Relaxed structures from a DFT study of the reaction O-H* + TiCl4 → O-TiCl3* + HCl (first ligand exchange) on amorphous InGaZnO4 with 6.9 OH per nm²

They can include metastable forms and reference structures, such as a clean host or a free molecule. Learned potentials proposed many of the starting structures, and made any amorphous part.

A slab (Cl4Ga12H14In12O55TiZn12), relaxed in r2SCAN+rVV10 with the first 49 atoms held:
110
Lattice="10.829 0 0 0.3179 10.7511 0 0 0 27.5" pbc="T T F"
H 6.159 1.301 6.038
H 9.985 6.903 6
O 6.706 1.677 6.732
H 1.831 8.44 6.737
O 10.09 6.826 6.95
O 8.868 9.608 7.05
H 6.772 5.285 7.134
O 2.513 8.651 7.381
H 3.297 10.146 7.561
Zn 3.717 7.121 7.902
Zn 6.086 3.032 8.03
O 6.423 4.947 7.963
O 2.601 5.678 8.016
In 7.698 0.346 8.124
Zn 0.766 6.134 8.088
Ga 9.493 8.29 8.071
O 3.888 10.652 8.162
O 5.386 7.717 8.442
O 4.489 2.702 9.114
O 0.259 7.92 9.051
O 1.716 3.176 9.243
Zn 1.709 9.127 9.236
Ga 4.83 9.322 9.173
O 7.258 2.042 9.269
In 2.622 1.39 9.402
H 9.552 5.044 9.396
O 10.501 5.272 9.447
O 6.345 10.305 9.376
O 8.415 7.617 9.45
In 3.377 4.463 9.578
In 6.727 6.307 9.645
O 9.246 10.389 9.787
O 0.994 0.127 9.881
O 3.435 8.629 10.243
In 5.629 1.426 10.6
O 8.09 4.944 10.619
O 4.987 5.459 10.582
Ga 10.218 0.599 10.681
O 9.913 2.411 10.734
Zn 8.079 2.971 10.749
In 10.23 7.105 10.838
In 7.68 9.351 10.783
In 0.573 3.853 10.89
O 3.678 0.929 11.12
O 2.184 5.177 11.183
Zn 4.381 7.154 11.381
O 6.287 7.765 11.385
O 6.467 2.804 11.964
Zn 2.419 8.977 11.968
O 6.664 0.136 11.925
O 0.593 8.45 11.922
O 1.542 2.363 12.102
O 10.384 5.531 12.224
Zn 5.679 4.586 12.283
Ga 8.655 4.981 12.438
O 8.811 8.332 12.389
O 10.036 0.315 12.536
Ga 2.893 1.209 12.85
O 3.317 7.332 12.929
Ga 7.163 7.591 13.146
Ga 10.311 9.308 13.117
O 8.888 3.283 13.189
O 7.15 5.731 13.196
In 2.311 5.436 13.274
O 2.966 10.125 13.319
In 10.749 2.182 13.424
In 6.569 1.282 13.567
O 4.215 4.508 13.591
O 4.454 1.555 13.952
O 6.038 8.852 13.957
Zn 4.159 8.653 14.086
O 1.666 1.415 14.451
O 0.932 4.087 14.502
Ga 4.701 3.204 14.759
O 1.381 6.618 14.9
O 10.885 9.56 14.882
O 7.61 0.128 14.963
O 6.575 2.956 15.021
Ga 8.387 3.305 14.993
O 8.095 7.795 15.015
Zn 1.865 10.351 15.096
O 9.766 2.122 15.445
Ga 7.121 9.325 15.394
O 9.078 4.912 15.511
H 2.081 6.888 15.517
H 4.204 10.611 15.563
Ga 0.18 5.351 15.713
Zn 9.384 0.302 15.841
O 3.728 9.8 15.822
In 1.455 2.602 16.099
Cl 4.395 6.843 16.081
Ga 8.527 6.519 16.186
O 3.573 3.231 16.261
Zn 10.863 8.492 16.575
H 3.617 4.064 16.75
O 10.209 6.72 16.831
O 0.98 0.732 16.929
H 6.155 6.301 16.851
O 6.133 9.273 16.944
O 0.941 4.343 17.166
O 9.391 9.675 17.174
O 7.016 6.205 17.355
Ti 4.528 9.032 17.525
H 1.465 0.421 17.705
Cl 1.955 8.391 17.819
H 0.53 4.43 18.031
H 9.372 9.935 18.099
H 6.84 6.75 18.153
Cl 3.824 0.198 18.656
Cl 5.034 7.633 19.29

A slab (Cl4Ga12H14In12O55TiZn12), relaxed in r2SCAN+rVV10 with the first 49 atoms held:
110
Lattice="10.829 0 0 0.3179 10.7511 0 0 0 27.5" pbc="T T F"
H 6.159 1.301 6.038
H 9.985 6.903 6
O 6.706 1.677 6.732
H 1.831 8.44 6.737
O 10.09 6.826 6.95
O 8.868 9.608 7.05
H 6.772 5.285 7.134
O 2.513 8.651 7.381
H 3.297 10.146 7.561
Zn 3.717 7.121 7.902
Zn 6.086 3.032 8.03
O 6.423 4.947 7.963
O 2.601 5.678 8.016
In 7.698 0.346 8.124
Zn 0.766 6.134 8.088
Ga 9.493 8.29 8.071
O 3.888 10.652 8.162
O 5.386 7.717 8.442
O 4.489 2.702 9.114
O 0.259 7.92 9.051
O 1.716 3.176 9.243
Zn 1.709 9.127 9.236
Ga 4.83 9.322 9.173
O 7.258 2.042 9.269
In 2.622 1.39 9.402
H 9.552 5.044 9.396
O 10.501 5.272 9.447
O 6.345 10.305 9.376
O 8.415 7.617 9.45
In 3.377 4.463 9.578
In 6.727 6.307 9.645
O 9.246 10.389 9.787
O 0.994 0.127 9.881
O 3.435 8.629 10.243
In 5.629 1.426 10.6
O 8.09 4.944 10.619
O 4.987 5.459 10.582
Ga 10.218 0.599 10.681
O 9.913 2.411 10.734
Zn 8.079 2.971 10.749
In 10.23 7.105 10.838
In 7.68 9.351 10.783
In 0.573 3.853 10.89
O 3.678 0.929 11.12
O 2.184 5.177 11.183
Zn 4.381 7.154 11.381
O 6.287 7.765 11.385
O 6.467 2.804 11.964
Zn 2.419 8.977 11.968
O 6.679 0.145 11.918
O 0.587 8.458 11.916
O 1.541 2.363 12.103
O 10.383 5.536 12.226
Zn 5.679 4.586 12.282
Ga 8.652 4.987 12.436
O 8.802 8.333 12.408
O 10.033 0.32 12.536
Ga 2.892 1.203 12.851
O 3.307 7.331 12.916
Ga 7.143 7.593 13.149
Ga 10.307 9.313 13.115
O 8.891 3.298 13.201
O 7.148 5.733 13.194
In 2.314 5.437 13.273
O 2.967 10.117 13.327
In 10.746 2.184 13.424
In 6.566 1.276 13.567
O 4.215 4.506 13.59
O 6.025 8.88 13.934
O 4.451 1.553 13.955
Zn 4.145 8.622 14.119
O 1.662 1.418 14.448
O 0.916 4.088 14.508
Ga 4.705 3.205 14.759
O 1.425 6.605 14.918
O 10.885 9.56 14.879
O 7.609 0.114 14.96
O 6.575 2.942 15.022
Ga 8.384 3.303 15.003
O 8.023 7.772 15.05
Zn 1.866 10.356 15.092
O 9.764 2.113 15.446
Ga 7.084 9.33 15.391
H 2.147 6.854 15.521
O 9.062 4.892 15.585
H 4.204 10.657 15.563
Ga 0.197 5.357 15.726
Zn 9.374 0.293 15.837
O 3.728 9.852 15.841
Cl 4.422 6.928 16.035
In 1.455 2.602 16.098
Ga 8.531 6.524 16.198
O 3.577 3.229 16.26
Zn 10.894 8.507 16.576
H 3.628 4.056 16.758
O 10.233 6.735 16.806
O 1.002 0.737 16.942
O 6.135 9.315 16.962
O 0.958 4.342 17.177
O 9.428 9.687 17.199
Ti 4.523 9.02 17.495
H 1.513 0.429 17.703
O 7.437 6.361 17.806
Cl 1.956 8.391 17.842
H 0.544 4.415 18.041
H 6.556 6.79 18.002
H 9.447 9.983 18.113
H 7.965 6.487 18.605
Cl 3.818 0.117 18.75
Cl 5.037 7.525 19.218

A slab (Cl4Ga12H14In12O55TiZn12), relaxed in r2SCAN+rVV10 with the first 49 atoms held:
110
Lattice="10.829 0 0 0.3179 10.7511 0 0 0 27.5" pbc="T T F"
H 6.159 1.301 6.038
H 9.985 6.903 6
O 6.706 1.677 6.732
H 1.832 8.44 6.737
O 10.09 6.826 6.95
O 8.868 9.608 7.05
H 6.772 5.285 7.134
O 2.513 8.651 7.381
H 3.297 10.146 7.561
Zn 3.717 7.121 7.902
Zn 6.086 3.032 8.03
O 6.423 4.947 7.963
O 2.601 5.678 8.016
In 7.698 0.346 8.124
Zn 0.766 6.134 8.088
Ga 9.493 8.29 8.071
O 3.888 10.652 8.162
O 5.386 7.717 8.442
O 4.489 2.702 9.114
O 0.259 7.92 9.051
O 1.716 3.176 9.243
Zn 1.709 9.127 9.236
Ga 4.83 9.322 9.173
O 7.258 2.042 9.269
In 2.622 1.39 9.402
H 9.552 5.044 9.396
O 10.501 5.272 9.447
O 8.415 7.617 9.45
O 6.345 10.305 9.376
In 3.377 4.463 9.578
In 6.727 6.307 9.645
O 9.246 10.39 9.787
O 0.994 0.127 9.881
O 3.435 8.628 10.243
In 5.629 1.426 10.6
O 8.09 4.944 10.619
O 4.987 5.459 10.582
Ga 10.218 0.599 10.681
O 9.913 2.411 10.734
Zn 8.079 2.971 10.749
In 10.23 7.105 10.838
In 7.68 9.351 10.783
In 0.573 3.853 10.89
O 3.678 0.929 11.12
O 2.184 5.177 11.183
Zn 4.381 7.154 11.381
O 6.286 7.765 11.385
O 6.467 2.804 11.964
Zn 2.419 8.978 11.968
O 0.553 8.518 11.882
O 6.582 0.078 11.972
O 1.537 2.363 12.139
O 10.406 5.531 12.2
Zn 5.673 4.566 12.279
Ga 8.682 4.985 12.416
O 9.965 0.329 12.527
O 8.755 8.31 12.461
Ga 2.906 1.203 12.887
O 3.294 7.326 12.901
Ga 7.094 7.535 13.072
Ga 10.267 9.323 13.109
O 8.961 3.342 13.224
In 2.319 5.443 13.246
O 7.2 5.712 13.213
O 3.053 10.117 13.323
In 10.749 2.136 13.454
In 6.471 1.218 13.625
O 4.249 4.619 13.619
O 4.427 1.74 13.922
O 5.982 8.486 14.153
Zn 4.069 8.613 14.186
O 1.601 1.305 14.48
O 0.995 4.039 14.523
O 1.055 6.619 14.577
Ga 4.819 3.364 14.809
O 10.706 9.559 14.886
O 6.641 2.883 15.001
Ga 8.41 3.357 15.003
H 1.567 7.286 15.083
O 7.738 10.724 15.052
Zn 1.808 10.269 15.222
O 9.717 2.114 15.463
O 9.046 4.998 15.642
Ga 10.922 5.31 15.567
O 8.23 7.788 15.604
Ga 6.939 9.168 15.58
O 2.776 8.626 15.679
Zn 9.195 0.32 15.792
O 6.076 5.498 16.019
In 1.612 2.599 16.076
O 3.659 3.256 16.29
Zn 9.993 8.355 16.299
Ga 7.736 6.169 16.363
H 3.231 8.64 16.53
H 5.456 5.982 16.58
H 3.725 4.022 16.883
O 5.694 9.098 16.886
O 1.417 0.728 16.989
O 10.864 6.75 16.984
O 0.715 4.256 17.199
O 9.723 9.953 17.373
H 5.792 9.727 17.605
H 10.788 3.951 17.723
H 0.953 0.521 17.805
Cl 3.212 6.023 17.812
H 9.106 9.921 18.108
Ti 1.051 6.357 18.38
Cl 8.026 6.378 18.513
Cl 1.238 8.345 19.314
Cl 0.254 5.127 20.044

A slab (Cl3Ga12H13In12O55TiZn12), relaxed in r2SCAN+rVV10 with the first 49 atoms held:
108
Lattice="10.829 0 0 0.3179 10.7511 0 0 0 27.5" pbc="T T F"
H 6.159 1.301 6.038
H 9.985 6.903 6
O 6.706 1.677 6.732
H 1.831 8.44 6.737
O 10.09 6.826 6.95
O 8.868 9.608 7.05
H 6.772 5.285 7.134
O 2.513 8.651 7.381
H 3.297 10.146 7.561
Zn 3.717 7.121 7.902
Zn 6.086 3.032 8.03
O 6.423 4.947 7.963
O 2.601 5.678 8.016
In 7.698 0.346 8.124
Zn 0.766 6.134 8.088
Ga 9.493 8.29 8.071
O 3.888 10.652 8.162
O 5.386 7.717 8.442
O 4.489 2.702 9.114
O 0.259 7.92 9.051
O 1.716 3.176 9.243
Zn 1.709 9.127 9.236
Ga 4.83 9.322 9.173
O 7.258 2.042 9.269
In 2.622 1.39 9.402
H 9.552 5.044 9.396
O 10.501 5.272 9.447
O 6.345 10.305 9.376
O 8.415 7.617 9.45
In 3.377 4.463 9.578
In 6.727 6.307 9.645
O 9.246 10.389 9.787
O 0.994 0.127 9.881
O 3.435 8.629 10.243
In 5.629 1.426 10.6
O 8.09 4.944 10.619
O 4.987 5.459 10.582
Ga 10.218 0.599 10.681
O 9.913 2.411 10.734
Zn 8.079 2.971 10.749
In 10.23 7.105 10.838
In 7.68 9.351 10.783
In 0.573 3.853 10.89
O 3.678 0.929 11.12
O 2.184 5.177 11.183
Zn 4.381 7.154 11.381
O 6.287 7.765 11.385
O 6.467 2.804 11.964
Zn 2.419 8.977 11.968
O 0.558 8.513 11.877
O 6.588 0.073 11.987
O 1.529 2.353 12.116
O 10.397 5.54 12.206
Zn 5.671 4.565 12.29
Ga 8.678 4.981 12.435
O 9.955 0.346 12.519
O 8.757 8.324 12.454
Ga 2.886 1.19 12.861
O 3.305 7.317 12.9
Ga 7.111 7.54 13.065
Ga 10.278 9.342 13.086
O 8.916 3.319 13.206
O 7.186 5.717 13.237
In 2.316 5.423 13.274
O 3.051 10.111 13.314
In 10.752 2.174 13.465
In 6.521 1.25 13.618
O 4.283 4.625 13.678
O 4.441 1.657 13.873
O 5.984 8.43 14.205
Zn 4.069 8.614 14.162
O 1.644 1.348 14.457
O 0.987 4.043 14.533
O 1.267 6.601 14.726
Ga 4.721 3.234 14.772
O 10.762 9.651 14.831
O 6.598 2.95 14.997
Ga 8.402 3.358 15.01
O 7.31 0.025 15.169
H 1.802 7.298 15.167
Zn 1.837 10.331 15.2
O 9.687 2.066 15.413
O 8.413 7.945 15.543
O 9.142 4.902 15.623
Ga 7.012 9.117 15.572
Ga 0.242 5.345 15.735
O 2.794 8.702 15.663
Zn 9.153 0.291 15.775
H 6.222 5.808 15.808
In 1.565 2.563 16.113
O 3.655 3.178 16.298
Zn 10.331 8.439 16.273
Ga 8.539 6.39 16.559
H 3.121 8.602 16.562
O 6.652 5.953 16.664
H 3.691 4.014 16.795
O 10.39 6.679 16.91
O 1.396 0.681 17.009
O 5.94 8.74 17.064
O 0.98 4.27 17.166
Cl 3.805 6.251 17.236
O 9.972 10.049 17.377
H 0.63 0.456 17.555
Ti 5.758 7.264 17.927
H 0.653 4.404 18.058
H 9.358 9.933 18.108
Cl 7.991 6.96 18.821
Cl 5.028 7.779 19.968

A slab (Cl3Ga12H13In12O55TiZn12), relaxed in r2SCAN+rVV10 with the first 49 atoms held:
108
Lattice="10.829 0 0 0.3179 10.7511 0 0 0 27.5" pbc="T T F"
H 6.159 1.301 6.038
H 9.985 6.903 6
O 6.706 1.677 6.732
H 1.831 8.44 6.737
O 10.09 6.826 6.95
O 8.868 9.608 7.05
H 6.772 5.285 7.134
O 2.513 8.651 7.381
H 3.297 10.146 7.561
Zn 3.717 7.121 7.902
Zn 6.086 3.032 8.03
O 6.423 4.947 7.963
O 2.601 5.678 8.016
In 7.698 0.346 8.124
Zn 0.766 6.134 8.088
Ga 9.493 8.29 8.071
O 3.888 10.652 8.162
O 5.386 7.717 8.442
O 4.489 2.702 9.114
O 0.259 7.92 9.051
O 1.716 3.176 9.243
Zn 1.709 9.127 9.236
Ga 4.83 9.322 9.173
O 7.258 2.042 9.269
In 2.622 1.39 9.402
H 9.552 5.044 9.396
O 10.501 5.272 9.447
O 6.345 10.305 9.376
O 8.415 7.617 9.45
In 3.377 4.463 9.578
In 6.727 6.307 9.645
O 9.246 10.389 9.787
O 0.994 0.127 9.881
O 3.435 8.629 10.243
In 5.629 1.426 10.6
O 8.09 4.944 10.619
O 4.987 5.459 10.582
Ga 10.218 0.599 10.681
O 9.913 2.411 10.734
Zn 8.079 2.971 10.749
In 10.23 7.105 10.838
In 7.68 9.351 10.783
In 0.573 3.853 10.89
O 3.678 0.929 11.12
O 2.184 5.177 11.183
Zn 4.381 7.154 11.381
O 6.287 7.765 11.385
O 6.467 2.804 11.964
Zn 2.419 8.977 11.968
O 0.562 8.509 11.879
O 6.617 0.091 11.978
O 1.527 2.353 12.123
O 10.401 5.547 12.213
Zn 5.667 4.559 12.271
Ga 8.675 4.993 12.429
O 9.963 0.349 12.522
O 8.759 8.323 12.455
Ga 2.893 1.192 12.869
O 3.301 7.311 12.906
Ga 7.1 7.544 13.071
Ga 10.275 9.344 13.074
O 8.927 3.337 13.208
O 7.177 5.722 13.218
In 2.295 5.422 13.272
O 3.037 10.104 13.332
In 10.753 2.18 13.471
In 6.5 1.224 13.632
O 4.204 4.511 13.557
O 4.436 1.637 13.906
O 6.005 8.587 14.114
Zn 4.071 8.578 14.186
O 1.641 1.356 14.465
O 0.97 4.046 14.555
Ga 4.731 3.257 14.762
O 1.28 6.593 14.788
O 10.76 9.64 14.828
O 6.594 2.937 14.994
Ga 8.387 3.355 14.998
O 7.318 0.028 15.21
H 1.83 7.271 15.239
Zn 1.852 10.323 15.174
O 9.678 2.073 15.414
O 8.353 7.881 15.534
Ga 7 9.114 15.556
O 9.11 4.899 15.651
O 2.807 8.697 15.717
Zn 9.165 0.299 15.78
Ga 0.241 5.33 15.769
Cl 4.946 6.261 15.926
In 1.606 2.57 16.121
Zn 10.342 8.426 16.247
O 3.683 3.155 16.3
Ga 8.58 6.386 16.577
H 3.199 8.723 16.595
O 1.438 0.68 17.012
H 3.863 3.832 16.974
O 10.382 6.689 16.962
O 5.951 8.745 17.078
O 0.983 4.266 17.186
O 9.978 10.022 17.365
H 0.679 0.459 17.567
H 5.939 9.415 17.773
O 7.365 6.3 17.932
Ti 5.729 6.838 18.02
H 0.707 4.406 18.095
H 9.404 9.947 18.132
Cl 4.582 5.082 18.914
Cl 5.421 8.174 19.833

A slab (Cl3Ga12H13In12O55TiZn12), relaxed in r2SCAN+rVV10 with the first 49 atoms held:
108
Lattice="10.829 0 0 0.3179 10.7511 0 0 0 27.5" pbc="T T F"
H 6.159 1.301 6.038
H 9.985 6.903 6
O 6.706 1.677 6.732
H 1.831 8.44 6.737
O 10.09 6.826 6.95
O 8.868 9.608 7.05
H 6.772 5.285 7.134
O 2.513 8.651 7.381
H 3.297 10.146 7.561
Zn 3.717 7.121 7.902
Zn 6.086 3.032 8.03
O 6.423 4.947 7.963
O 2.601 5.678 8.016
In 7.698 0.346 8.124
Zn 0.766 6.134 8.088
Ga 9.493 8.29 8.071
O 3.888 10.652 8.162
O 5.386 7.717 8.442
O 4.489 2.702 9.114
O 0.259 7.92 9.051
O 1.716 3.176 9.243
Zn 1.709 9.127 9.236
Ga 4.83 9.322 9.173
O 7.258 2.042 9.269
In 2.622 1.39 9.402
H 9.552 5.044 9.396
O 10.501 5.272 9.447
O 6.345 10.305 9.376
O 8.415 7.617 9.45
In 3.377 4.463 9.578
In 6.727 6.307 9.645
O 9.246 10.389 9.787
O 0.994 0.127 9.881
O 3.435 8.629 10.243
In 5.629 1.426 10.6
O 8.09 4.944 10.619
O 4.987 5.459 10.582
Ga 10.218 0.599 10.681
O 9.913 2.411 10.734
Zn 8.079 2.971 10.749
In 10.23 7.105 10.838
In 7.68 9.351 10.783
In 0.573 3.853 10.89
O 3.678 0.929 11.12
O 2.184 5.177 11.183
Zn 4.381 7.154 11.381
O 6.287 7.765 11.385
O 6.467 2.804 11.964
Zn 2.419 8.977 11.968
O 0.58 8.468 11.93
O 6.606 0.092 11.951
O 1.545 2.367 12.109
O 10.398 5.546 12.21
Zn 5.7 4.57 12.266
O 9.998 0.313 12.526
Ga 8.685 4.975 12.45
O 8.792 8.313 12.463
Ga 2.914 1.212 12.873
O 3.289 7.299 12.924
Ga 7.136 7.542 13.055
Ga 10.306 9.323 13.141
O 8.899 3.278 13.167
O 7.175 5.723 13.194
In 2.376 5.387 13.286
O 3.038 10.104 13.343
In 10.744 2.159 13.417
In 6.574 1.264 13.591
O 4.258 4.496 13.564
O 4.474 1.625 13.898
Zn 4.215 8.639 14.022
O 6.115 8.62 14.091
O 1.642 1.373 14.433
O 1.012 4.208 14.468
Ga 4.763 3.237 14.776
O 10.866 9.557 14.894
O 7.546 0.049 14.993
O 6.623 2.938 15.008
Ga 8.416 3.382 14.996
Zn 1.933 10.286 15.178
O 9.785 2.154 15.395
O 9.095 5.025 15.366
O 1.862 6.489 15.464
Ga 6.996 9.285 15.582
Zn 9.295 0.356 15.766
Ga 0.17 5.29 15.773
O 3.379 8.878 15.832
O 8.258 8.02 15.9
Cl 5.018 6.405 16.029
In 1.566 2.564 16.091
O 3.643 3.189 16.268
H 4.167 9.317 16.31
Zn 10.316 8.497 16.51
Ga 8.487 6.331 16.599
Ti 2.897 7.146 16.672
O 5.634 9.722 16.745
O 1.547 0.637 16.909
H 3.734 3.939 16.886
O 10.325 6.641 16.852
H 5.682 10.635 17.045
O 0.566 4.023 17.174
O 9.9 10.176 17.426
H 1.022 0.345 17.662
H 1.073 4.454 17.884
O 7.529 5.544 17.871
H 6.618 5.85 17.893
Cl 1.659 8.443 18.13
H 9.194 10.147 18.077
Cl 3.019 5.507 18.361

A slab (Cl3Ga12H13In12O55TiZn12), relaxed in r2SCAN+rVV10 with the first 49 atoms held:
108
Lattice="10.829 0 0 0.3179 10.7511 0 0 0 27.5" pbc="T T F"
H 6.159 1.301 6.038
H 9.985 6.903 6
O 6.706 1.677 6.732
H 1.832 8.44 6.737
O 10.09 6.826 6.95
O 8.868 9.608 7.05
H 6.772 5.285 7.134
O 2.513 8.651 7.381
H 3.297 10.146 7.561
Zn 3.717 7.121 7.902
Zn 6.086 3.032 8.03
O 6.423 4.947 7.963
O 2.601 5.678 8.016
In 7.698 0.346 8.124
Zn 0.766 6.134 8.088
Ga 9.493 8.29 8.071
O 3.888 10.652 8.162
O 5.386 7.717 8.442
O 4.489 2.702 9.114
O 0.259 7.92 9.051
O 1.716 3.176 9.243
Zn 1.709 9.127 9.236
Ga 4.83 9.322 9.173
O 7.258 2.042 9.269
In 2.622 1.39 9.402
H 9.552 5.044 9.396
O 10.501 5.272 9.447
O 8.415 7.617 9.45
O 6.345 10.305 9.376
In 3.377 4.463 9.578
In 6.727 6.307 9.645
O 9.246 10.39 9.787
O 0.994 0.127 9.881
O 3.435 8.628 10.243
In 5.629 1.426 10.6
O 8.09 4.944 10.619
O 4.987 5.459 10.582
Ga 10.218 0.599 10.681
O 9.913 2.411 10.734
Zn 8.079 2.971 10.749
In 10.23 7.105 10.838
In 7.68 9.351 10.783
In 0.573 3.853 10.89
O 3.678 0.929 11.12
O 2.184 5.177 11.183
Zn 4.381 7.154 11.381
O 6.286 7.765 11.385
O 6.467 2.804 11.964
Zn 2.419 8.978 11.968
O 0.559 8.513 11.877
O 6.588 0.074 11.987
O 1.529 2.353 12.116
O 10.397 5.54 12.206
Zn 5.672 4.566 12.289
Ga 8.678 4.981 12.434
O 9.956 0.347 12.519
O 8.757 8.325 12.453
Ga 2.886 1.19 12.861
O 3.305 7.318 12.899
Ga 7.111 7.54 13.065
Ga 10.278 9.342 13.086
O 8.916 3.319 13.204
O 7.186 5.716 13.236
In 2.316 5.423 13.274
O 3.051 10.111 13.315
In 10.752 2.174 13.465
In 6.521 1.25 13.618
O 4.283 4.625 13.677
O 4.441 1.656 13.873
O 5.983 8.432 14.204
Zn 4.068 8.613 14.162
O 1.645 1.348 14.457
O 0.986 4.043 14.532
O 1.271 6.598 14.73
Ga 4.721 3.235 14.77
O 10.763 9.651 14.831
O 6.597 2.951 14.997
Ga 8.402 3.359 15.008
O 7.311 0.026 15.168
H 1.804 7.299 15.168
Zn 1.837 10.331 15.201
O 9.686 2.066 15.413
O 8.411 7.944 15.538
O 9.141 4.903 15.622
Ga 7.012 9.119 15.57
Ga 0.241 5.345 15.735
O 2.794 8.702 15.663
Zn 9.153 0.292 15.776
H 6.221 5.797 15.829
In 1.567 2.564 16.112
O 3.655 3.18 16.297
Zn 10.33 8.439 16.272
Ga 8.539 6.391 16.558
H 3.121 8.599 16.562
O 6.658 5.953 16.68
H 3.693 4.014 16.795
O 10.389 6.679 16.909
O 1.397 0.683 17.008
O 5.942 8.747 17.063
O 0.979 4.27 17.165
Cl 3.813 6.253 17.242
O 9.968 10.047 17.377
H 0.636 0.459 17.56
Ti 5.763 7.275 17.935
H 0.654 4.404 18.059
H 9.354 9.931 18.108
Cl 7.997 6.986 18.823
Cl 5.026 7.799 19.97

A slab (Cl3Ga12H13In12O55TiZn12), relaxed in r2SCAN+rVV10 with the first 49 atoms held:
108
Lattice="10.829 0 0 0.3179 10.7511 0 0 0 27.5" pbc="T T F"
H 6.159 1.301 6.038
H 9.985 6.903 6
O 6.706 1.677 6.732
H 1.831 8.44 6.737
O 10.09 6.826 6.95
O 8.868 9.608 7.05
H 6.772 5.285 7.134
O 2.513 8.651 7.381
H 3.297 10.146 7.561
Zn 3.717 7.121 7.902
Zn 6.086 3.032 8.03
O 6.423 4.947 7.963
O 2.601 5.678 8.016
In 7.698 0.346 8.124
Zn 0.766 6.134 8.088
Ga 9.493 8.29 8.071
O 3.888 10.652 8.162
O 5.386 7.717 8.442
O 4.489 2.702 9.114
O 0.259 7.92 9.051
O 1.716 3.176 9.243
Zn 1.709 9.127 9.236
Ga 4.83 9.322 9.173
O 7.258 2.042 9.269
In 2.622 1.39 9.402
H 9.552 5.044 9.396
O 10.501 5.272 9.447
O 6.345 10.305 9.376
O 8.415 7.617 9.45
In 3.377 4.463 9.578
In 6.727 6.307 9.645
O 9.246 10.389 9.787
O 0.994 0.127 9.881
O 3.435 8.629 10.243
In 5.629 1.426 10.6
O 8.09 4.944 10.619
O 4.987 5.459 10.582
Ga 10.218 0.599 10.681
O 9.913 2.411 10.734
Zn 8.079 2.971 10.749
In 10.23 7.105 10.838
In 7.68 9.351 10.783
In 0.573 3.853 10.89
O 3.678 0.929 11.12
O 2.184 5.177 11.183
Zn 4.381 7.154 11.381
O 6.287 7.765 11.385
O 6.467 2.804 11.964
Zn 2.419 8.977 11.968
O 6.647 0.123 11.944
O 0.599 8.437 11.934
O 1.523 2.377 12.114
O 10.393 5.535 12.226
Zn 5.687 4.585 12.286
Ga 8.665 4.977 12.432
O 8.818 8.329 12.378
O 10.024 0.304 12.537
Ga 2.878 1.242 12.84
O 3.313 7.342 12.919
Ga 7.181 7.576 13.143
Ga 10.321 9.297 13.127
O 8.898 3.301 13.206
O 7.166 5.72 13.198
In 2.323 5.44 13.273
O 2.946 10.166 13.301
In 10.731 2.168 13.445
In 6.512 1.258 13.592
O 4.251 4.597 13.638
O 4.425 1.646 13.882
Zn 4.14 8.751 13.984
O 5.996 8.767 13.963
O 1.641 1.408 14.454
O 0.912 4.076 14.517
Ga 4.703 3.241 14.761
O 10.874 9.563 14.899
O 6.562 2.946 15.02
Ga 8.373 3.292 15.003
O 1.541 6.544 14.982
O 8.098 7.796 14.99
O 7.412 0.085 15.083
Zn 1.898 10.35 15.121
O 9.699 2.041 15.424
Ga 6.993 9.232 15.453
O 9.057 4.848 15.649
H 2.224 6.858 15.592
Zn 9.253 0.235 15.792
Ga 0.229 5.334 15.751
O 3.437 9.187 15.796
In 1.511 2.584 16.108
Ga 8.557 6.522 16.164
O 3.595 3.249 16.274
Zn 10.883 8.536 16.626
O 10.269 6.743 16.729
H 3.625 4.09 16.756
O 1.137 0.694 16.94
O 5.977 8.751 16.931
O 0.937 4.286 17.202
O 9.331 9.643 17.181
Ti 4.181 8.757 17.296
Cl 4.179 6.366 17.386
H 6.721 7.559 17.4
H 6.508 6.013 17.554
O 7.235 6.66 17.553
H 1.597 0.405 17.739
H 0.486 4.327 18.049
H 9.311 9.936 18.096
Cl 1.734 8.436 18.18
Cl 4.228 10.531 18.705
